Relaxed crystal structures

CaYSi2 (Amm2), relaxed in r2SCAN:
{"group": "Amm2", "cell": {"a": 3.841, "b": 4.392, "c": 10.665}, "sites": [["Ca", "2a", 0, 0, 0], ["Y", "2b", 0.5, 0, 0.2803], ["Si", "2a", 0, 0, 0.7164], ["Si", "2b", 0.5, 0, 0.5721]]}

Y2ZnSi3 (Imm2), relaxed in r2SCAN:
{"group": "Imm2", "cell": {"a": 4.079, "b": 4.079, "c": 13.797}, "sites": [["Y", "2a", 0, 0, 0], ["Y", "2b", 0, 0.5, 0.2584], ["Zn", "2a", 0, 0, 0.5899], ["Si", "2a", 0, 0, 0.422], ["Si", "2b", 0, 0.5, 0.6713], ["Si", "2b", 0, 0.5, 0.8383]]}

Y2ZnSi3 (Fddd), relaxed in r2SCAN:
{"group": "Fddd", "origin": 2, "cell": {"a": 8.054, "b": 13.964, "c": 16.198}, "sites": [["Y", "16g", 0.125, 0.125, 0.0019], ["Y", "16g", 0.125, 0.125, 0.5007], ["Zn", "16f", 0.125, 0.458, 0.125], ["Si", "16f", 0.125, 0.2923, 0.125], ["Si", "32h", 0.3755, 0.2086, 0.1279]]}

YCuSi2 (Cmcm), relaxed in r2SCAN:
{"group": "Cmcm", "cell": {"a": 4.01, "b": 16.637, "c": 4.033}, "sites": [["Y", "4c", 0, 0.1022, 0.25], ["Cu", "4c", 0, 0.7505, 0.25], ["Si", "4c", 0, 0.3253, 0.25], ["Si", "4c", 0, 0.4649, 0.25]]}

YCuSi2 (Cmcm), relaxed in r2SCAN:
{"group": "Cmcm", "cell": {"a": 4.026, "b": 16.861, "c": 3.966}, "sites": [["Y", "4c", 0, 0.1019, 0.25], ["Cu", "4c", 0, 0.3273, 0.25], ["Si", "4c", 0, 0.4629, 0.25], ["Si", "4c", 0, 0.7507, 0.25]]}

YRuSi2 (P21/m), relaxed in PBEsol:
{"group": "P2_1/m", "cell": {"a": 4.396, "b": 3.973, "c": 8.105, "beta": 101.63}, "sites": [["Y", "2e", 0.0807, 0.25, 0.2003], ["Ru", "2e", 0.3833, 0.25, 0.6147], ["Si", "2e", 0.466, 0.25, 0.9096], ["Si", "2e", 0.8363, 0.25, 0.5107]]}
